Relaxed structures from a DFT study of Ruddlesden-Popper Sr2TiO4 with 2 Hf for Ti in 4 formula units; lowest arrangement found, stress-free

They can include metastable forms, forms that only their symmetry keeps from distorting, and reference structures, such as a clean host or a free molecule. Many lattices were held, and may come from another functional. Learned potentials proposed many of the starting structures, and made any amorphous part.

A crystal, started in the Ruddlesden–Popper n = 1 structure (HfSr4TiO8), loosely relaxed in PBEsol with the lattice free:
{"group": "Pmc2_1", "cell": {"a": 12.767, "b": 5.572, "c": 5.574}, "sites": [["Hf", "2a", 0, 0.25, 0.0006], ["O", "2a", 0, 0.0622, 0.6886], ["O", "2a", 0, 0.438, 0.3126], ["O", "2b", 0.5, 0.0014, 0.2529], ["O", "2b", 0.5, 0.4988, 0.2527], ["O", "4c", 0.1663, 0.2498, 0.0011], ["O", "4c", 0.3467, 0.2501, 0.5069], ["Sr", "4c", 0.1564, 0.2498, 0.5003], ["Sr", "4c", 0.3598, 0.2501, 0.9968], ["Ti", "2b", 0.5, 0.25, 0.4946]]}

A crystal, started in the Ruddlesden–Popper n = 1 structure (HfSr4TiO8), loosely relaxed in PBEsol with the lattice free:
{"group": "C2/m", "cell": {"a": 12.52, "b": 5.607, "c": 5.665, "beta": 90.04}, "sites": [["Hf", "2d", 0, 0.5, 0.5], ["O", "4i", 0.1579, 0, 0.0352], ["O", "4i", 0.1652, 0.5, 0.4618], ["O", "8j", 0.0108, 0.2439, 0.757], ["Sr", "4i", 0.1452, 0, 0.4884], ["Sr", "4i", 0.1477, 0.5, 0.0093], ["Ti", "2a", 0, 0, 0]]}

A crystal, started in the Ruddlesden–Popper n = 1 structure (HfSr4TiO8), relaxed in PBEsol with the lattice free:
{"group": "P2_1/c", "cell": {"a": 5.64, "b": 5.644, "c": 12.499, "beta": 90.04}, "sites": [["Hf", "2d", 0.5, 0, 0.5], ["O", "4e", 0.0279, 0.028, 0.1578], ["O", "4e", 0.2429, 0.2442, 0.983], ["O", "4e", 0.2435, 0.7433, 0.5001], ["O", "4e", 0.4693, 0.0313, 0.6652], ["Sr", "4e", 0.0082, 0.01, 0.6478], ["Sr", "4e", 0.4902, 0.0083, 0.1451], ["Ti", "2a", 0, 0, 0]]}

A crystal, started in the Ruddlesden–Popper n = 1 structure (HfSr4TiO8), relaxed in r2SCAN+rVV10 with the lattice free:
{"group": "P2_1/c", "cell": {"a": 5.625, "b": 5.629, "c": 12.614, "beta": 90.01}, "sites": [["Hf", "2d", 0.5, 0, 0.5], ["O", "4e", 0.0166, 0.0173, 0.1578], ["O", "4e", 0.2431, 0.2438, 0.9897], ["O", "4e", 0.2433, 0.7436, 0.5002], ["O", "4e", 0.4819, 0.0192, 0.6647], ["Sr", "4e", 0.0044, 0.0054, 0.6479], ["Sr", "4e", 0.4947, 0.0049, 0.1453], ["Ti", "2a", 0, 0, 0]]}

A crystal, started in the Ruddlesden–Popper n = 1 structure (HfSr4TiO8), relaxed in LDA with the lattice free:
{"group": "P2_1/c", "cell": {"a": 5.589, "b": 5.593, "c": 12.374, "beta": 90.03}, "sites": [["Hf", "2d", 0.5, 0, 0.5], ["O", "4e", 0.0288, 0.0289, 0.1581], ["O", "4e", 0.2427, 0.244, 0.9824], ["O", "4e", 0.2432, 0.7432, 0.5001], ["O", "4e", 0.468, 0.0326, 0.6657], ["Sr", "4e", 0.0081, 0.0099, 0.6478], ["Sr", "4e", 0.4902, 0.0083, 0.1449], ["Ti", "2a", 0, 0, 0]]}
